Relaxed structures: Fm-3m MgS(100) on Pnma SrSnO3(010)

5 cells of MgS(100) on 2 of SrSnO3(010), with [031] along [101]; the film is strained by −1.3% and −1.3% in the plane and +1.0% along its normal. The learned potential PET-MAD placed the film on the substrate, for up to three pairs of terminations. DFT then relaxed up to 6 Å on each side of the interface, with the rest of the substrate held and the rest of the film rigid, and the same atoms of each slab alone.

The interface (35 Mg, 60 O, 35 S, 20 Sn and 20 Sr atoms), relaxed in r2SCAN+rVV10:
170
Lattice="5.7181 5.7189 0 -5.7181 5.7189 0 0 0 50.4" pbc="T T F"
O 2.564 2.946 6.926
O -5.422 5.806 6.925
O 0.296 5.806 6.925
O 2.564 8.664 6.926
Sr 0.093 2.667 7.101
Sr -2.945 5.524 7.101
Sr 2.773 5.524 7.101
Sr 0.093 8.386 7.101
O -1.177 4.031 8.722
O -1.682 6.889 8.725
O 4.036 6.889 8.725
O -1.177 9.75 8.722
Sn -0.009 5.705 8.938
Sn -2.849 8.565 8.939
Sn 2.87 8.565 8.939
Sn -0.009 11.425 8.938
O 1.186 1.665 9.218
O -4.045 4.523 9.216
O 1.673 4.523 9.216
O 1.186 7.384 9.218
O -2.487 2.777 10.968
Sr 0.024 3.024 10.995
O -0.372 5.635 10.968
O 5.347 5.635 10.968
Sr -2.881 5.88 10.996
Sr 2.837 5.88 10.996
O -2.487 8.496 10.968
Sr 0.024 8.742 10.995
O 1.242 1.615 12.707
O -4.101 4.475 12.707
O 1.617 4.475 12.707
O 1.242 7.334 12.707
Sn 0 0 12.989
Sn -2.859 2.859 12.989
Sn 2.859 2.86 12.989
Sn 0 5.719 12.989
O -1.242 4.103 13.272
O -1.617 6.963 13.272
O 4.101 6.963 13.272
O -1.242 9.822 13.272
Sr -0.029 2.712 15.01
O 2.479 2.93 15.01
Sr -2.83 5.571 15.01
Sr 2.888 5.571 15.01
O -5.338 5.79 15.01
O 0.38 5.79 15.01
Sr -0.029 8.431 15.01
O 2.479 8.649 15.01
O -1.242 4.103 16.748
O -1.617 6.963 16.748
O 4.101 6.963 16.748
O -1.242 9.822 16.748
Sn 0 0 17.03
Sn -2.859 2.859 17.03
Sn 2.859 2.86 17.03
Sn 0 5.719 17.03
O 1.242 1.615 17.312
O -4.101 4.475 17.312
O 1.617 4.475 17.312
O 1.242 7.334 17.312
O -2.479 2.789 19.05
Sr 0.029 3.007 19.05
O -0.38 5.648 19.05
O 5.338 5.648 19.05
Sr -2.888 5.867 19.05
Sr 2.83 5.867 19.05
O -2.479 8.508 19.05
Sr 0.029 8.726 19.05
O 1.224 1.668 20.801
O -4.105 4.49 20.75
O 1.646 4.488 20.998
O 1.22 7.329 20.974
Sn 0.003 0.023 21.077
Sn -2.856 2.889 21.077
Sn -0.046 5.7 21.068
O -1.681 6.876 21.132
Sn -2.81 8.56 21.071
O -1.172 4.005 21.206
O 4.065 6.948 21.314
O -1.194 9.801 21.34
Sr 0.097 2.808 23.036
O -3.202 3.234 23.096
Sr -2.783 5.693 23.094
O -0.241 5.676 23.126
Sr 2.815 5.685 23.067
O -5.238 5.895 23.082
O -2.888 8.212 23.111
Sr -0.028 8.476 23.165
O -1.473 1.51 24.55
O 4.309 4.369 24.585
O 1.47 4.215 24.663
O 1.446 7.019 24.735
Sn -0.051 0.163 25.042
Sn 0.061 5.542 25.126
Sn 2.7 8.526 25.07
Sn -2.724 8.633 25.096
O -1.532 4.115 25.543
O -1.211 7.116 25.518
O 1.481 1.62 25.582
O 1.178 10.047 25.566
S -0.649 0.944 27.598
Mg 1.539 2.048 27.588
Mg -1.622 3.694 27.588
S 0.559 4.816 27.636
Mg -0.835 7.04 27.57
S -1.982 9.203 27.603
Mg 0.792 10.186 27.575
S 1.894 8.003 27.663
Mg 2.82 5.746 27.933
S -2.877 5.744 28.024
S 1.632 2.355 30.324
S -1.696 3.412 30.336
S -0.562 6.938 30.333
S 0.494 10.274 30.327
Mg -0.575 1.131 30.366
Mg 0.504 4.637 30.384
Mg -2.889 5.743 30.414
S 2.826 5.736 30.407
Mg 1.72 8.066 30.36
Mg -1.783 9.14 30.378
S -0.605 1.168 32.976
Mg 1.682 2.312 32.976
Mg -1.748 3.456 32.976
S 0.539 4.599 32.976
S -2.892 5.743 32.976
Mg 2.826 5.743 32.976
Mg -0.605 6.887 32.976
S 1.682 8.031 32.976
S -1.748 9.175 32.976
Mg 0.539 10.319 32.976
Mg -0.605 1.168 35.591
S 1.682 2.312 35.591
S -1.748 3.456 35.591
Mg 0.539 4.599 35.591
Mg -2.892 5.743 35.591
S 2.826 5.743 35.591
S -0.605 6.887 35.591
Mg 1.682 8.031 35.591
Mg -1.748 9.175 35.591
S 0.539 10.319 35.591
S -0.605 1.168 38.207
Mg 1.682 2.312 38.207
Mg -1.748 3.456 38.207
S 0.539 4.599 38.207
S -2.892 5.743 38.207
Mg 2.826 5.743 38.207
Mg -0.605 6.887 38.207
S 1.682 8.031 38.207
S -1.748 9.175 38.207
Mg 0.539 10.319 38.207
S 1.681 2.31 40.789
S -1.75 3.454 40.789
S 2.825 5.742 40.789
S -0.606 6.886 40.789
S 0.538 10.317 40.789
Mg -0.606 1.168 40.874
Mg 0.538 4.599 40.874
Mg -2.893 5.743 40.874
Mg 1.682 8.031 40.874
Mg -1.749 9.175 40.874
Mg 1.679 2.313 43.312
Mg -1.752 3.456 43.312
Mg 2.823 5.744 43.312
Mg -0.608 6.888 43.312
Mg 0.535 10.319 43.312
S -0.607 1.167 43.501
S 0.537 4.598 43.501
S -2.894 5.742 43.501
S 1.681 8.029 43.501
S -1.75 9.173 43.501

The strained slab of Fm-3m MgS(100) alone (35 Mg and 35 S atoms), relaxed in r2SCAN+rVV10:
70
Lattice="5.7181 5.7189 0 -5.7181 5.7189 0 0 0 30.24" pbc="T T F"
S -0.607 1.168 7.196
S 0.536 4.599 7.196
S -2.894 5.743 7.196
S 1.68 8.03 7.196
S -1.751 9.174 7.196
Mg 1.68 2.312 7.39
Mg -1.751 3.456 7.39
Mg 2.824 5.743 7.39
Mg -0.607 6.887 7.39
Mg 0.536 10.319 7.39
Mg -0.606 1.169 9.841
Mg 0.538 4.6 9.841
Mg -2.893 5.744 9.841
Mg 1.681 8.031 9.841
Mg -1.749 9.175 9.841
S 1.681 2.312 9.908
S -1.749 3.456 9.908
S 2.825 5.744 9.908
S -0.606 6.888 9.908
S 0.538 10.319 9.908
S -0.603 1.171 12.504
Mg 1.684 2.314 12.504
Mg -1.747 3.458 12.504
S 0.54 4.602 12.504
S -2.891 5.746 12.504
Mg 2.827 5.746 12.504
Mg -0.603 6.889 12.504
S 1.684 8.033 12.504
S -1.747 9.177 12.504
Mg 0.54 10.321 12.504
Mg -0.603 1.171 15.12
S 1.684 2.314 15.12
S -1.747 3.458 15.12
Mg 0.54 4.602 15.12
Mg -2.891 5.746 15.12
S 2.827 5.746 15.12
S -0.603 6.889 15.12
Mg 1.684 8.033 15.12
Mg -1.747 9.177 15.12
S 0.54 10.321 15.12
S -0.603 1.171 17.735
Mg 1.684 2.314 17.735
Mg -1.747 3.458 17.735
S 0.54 4.602 17.735
S -2.891 5.746 17.735
Mg 2.827 5.746 17.735
Mg -0.603 6.889 17.735
S 1.684 8.033 17.735
S -1.747 9.177 17.735
Mg 0.54 10.321 17.735
S 1.683 2.313 20.318
S -1.748 3.457 20.318
S 2.826 5.744 20.318
S -0.605 6.888 20.318
S 0.539 10.319 20.318
Mg -0.604 1.17 20.402
Mg 0.539 4.602 20.402
Mg -2.892 5.745 20.402
Mg 1.683 8.033 20.402
Mg -1.748 9.177 20.402
Mg 1.68 2.315 22.84
Mg -1.75 3.459 22.84
Mg 2.824 5.746 22.84
Mg -0.607 6.89 22.84
Mg 0.537 10.321 22.84
S -0.605 1.169 23.03
S 0.538 4.6 23.03
S -2.893 5.744 23.03
S 1.682 8.031 23.03
S -1.749 9.175 23.03

The interface (35 Mg, 60 O, 35 S, 20 Sn and 20 Sr atoms), relaxed in r2SCAN+rVV10:
170
Lattice="5.7181 5.7189 0 -5.7181 5.7189 0 0 0 50.4" pbc="T T F"
O 1.213 1.623 6.691
O -4.073 4.479 6.704
O 1.645 4.479 6.704
O 1.213 7.342 6.691
Sn 2.814 2.834 6.943
Sn -5.67 5.696 6.946
Sn 0.049 5.696 6.946
Sn 2.814 8.553 6.943
O -1.304 4.16 7.145
O -1.552 7.02 7.145
O 4.166 7.02 7.145
O -1.304 9.879 7.145
Sr -0.033 2.729 8.867
O 2.499 2.912 8.94
Sr -2.823 5.586 8.868
Sr 2.895 5.586 8.868
O -5.355 5.779 8.941
O 0.363 5.779 8.941
Sr -0.033 8.448 8.867
O 2.499 8.631 8.94
O -1.234 4.094 10.658
O -1.626 6.952 10.662
O 4.093 6.952 10.662
O -1.234 9.813 10.658
Sn -2.855 2.859 10.953
Sn -0.003 5.719 10.953
Sn 5.715 5.719 10.953
Sn -2.855 8.578 10.953
O 1.242 1.615 11.229
O -4.101 4.475 11.229
O 1.617 4.475 11.229
O 1.242 7.334 11.229
O -2.479 2.789 12.967
Sr 0.029 3.007 12.967
O -0.38 5.648 12.967
O 5.338 5.648 12.967
Sr -2.888 5.867 12.967
Sr 2.83 5.867 12.967
O -2.479 8.508 12.967
Sr 0.029 8.726 12.967
O 1.242 1.615 14.705
O -4.101 4.475 14.705
O 1.617 4.475 14.705
O 1.242 7.334 14.705
Sn 0 0 14.987
Sn -2.859 2.859 14.987
Sn 2.859 2.86 14.987
Sn 0 5.719 14.987
O -1.242 4.103 15.27
O -1.617 6.963 15.27
O 4.101 6.963 15.27
O -1.242 9.822 15.27
Sr -0.029 2.712 17.008
O 2.479 2.93 17.008
Sr -2.83 5.571 17.008
Sr 2.888 5.571 17.008
O -5.338 5.79 17.008
O 0.38 5.79 17.008
Sr -0.029 8.431 17.008
O 2.479 8.649 17.008
O -1.242 4.103 18.746
O -1.617 6.963 18.746
O 4.101 6.963 18.746
O -1.242 9.822 18.746
Sn 0 0 19.028
Sn -2.859 2.859 19.028
Sn 2.859 2.86 19.028
Sn 0 5.719 19.028
O 1.242 1.615 19.31
O -4.101 4.475 19.31
O 1.617 4.475 19.31
O 1.242 7.334 19.31
Sr -0.019 3.004 21.024
O 5.332 5.673 21.022
Sr -2.849 5.832 21.019
Sr 2.807 5.911 21.038
O -2.428 8.438 21.018
Sr 0.067 8.744 21.031
O -2.55 2.838 21.069
O -0.349 5.614 21.07
O 1.238 1.648 22.739
O -4.06 4.532 22.82
O 1.639 4.469 22.765
O 1.169 7.363 22.878
Sn -0.019 0.044 23.019
Sn -2.817 8.545 22.996
Sn 0.022 5.656 23.138
O 3.996 6.957 23.218
Sn 2.813 8.593 23.16
O -1.191 9.802 23.176
O -1.225 4.039 23.438
O -1.61 6.854 23.359
Sr 3.018 5.489 24.893
Sr -0.154 8.375 24.897
O 0.164 0.191 24.996
Sr 0.252 2.773 24.977
O 2.736 2.904 24.983
Sr -3.085 5.597 24.975
O 0.512 5.605 25.212
O 2.314 8.738 25.219
Mg 0.626 5.455 27.218
Mg 2.207 8.704 27.224
S -1.43 4.189 27.782
S 3.136 6.394 27.785
S -0.355 7.689 27.823
S 1.882 3.037 27.933
S -4.804 5.269 27.944
Mg -0.29 1.772 28.234
Mg -1.479 9.888 28.2
Mg -2.624 6.54 28.262
S -0.344 1.837 30.645
Mg 1.911 3.083 30.573
Mg -1.454 4.167 30.566
Mg -4.836 5.242 30.577
S 0.795 5.319 30.607
Mg 3.029 6.455 30.599
Mg -0.23 7.601 30.59
S 2.011 8.734 30.606
S -1.465 9.888 30.63
S -2.578 6.492 30.661
Mg -0.315 1.877 33.228
S 1.972 3.021 33.228
S -1.459 4.165 33.228
S -4.89 5.309 33.228
Mg 0.828 5.309 33.228
Mg -2.603 6.452 33.228
S 3.115 6.452 33.228
S -0.315 7.596 33.228
Mg 1.972 8.74 33.228
Mg -1.459 9.884 33.228
S -0.315 1.877 35.844
Mg 1.972 3.021 35.844
Mg -1.459 4.165 35.844
Mg -4.89 5.309 35.844
S 0.828 5.309 35.844
S -2.603 6.452 35.844
Mg 3.115 6.452 35.844
Mg -0.315 7.596 35.844
S 1.972 8.74 35.844
S -1.459 9.884 35.844
Mg -0.315 1.877 38.459
S 1.972 3.021 38.459
S -1.459 4.165 38.459
S -4.89 5.309 38.459
Mg 0.828 5.309 38.459
Mg -2.603 6.452 38.459
S 3.115 6.452 38.459
S -0.315 7.596 38.459
Mg 1.972 8.74 38.459
Mg -1.459 9.884 38.459
S -0.317 1.876 41.041
S 0.827 5.307 41.041
S -2.604 6.451 41.041
S 1.971 8.738 41.041
S -1.46 9.882 41.041
Mg 1.971 3.021 41.126
Mg -1.46 4.165 41.126
Mg -4.891 5.308 41.126
Mg 3.115 6.452 41.126
Mg -0.316 7.596 41.126
Mg -0.319 1.878 43.564
Mg 0.825 5.309 43.564
Mg -2.606 6.453 43.564
Mg 1.968 8.741 43.564
Mg -1.462 9.884 43.564
S 1.97 3.019 43.753
S -1.461 4.163 43.753
S -4.892 5.307 43.753
S 3.114 6.451 43.753
S -0.317 7.594 43.753
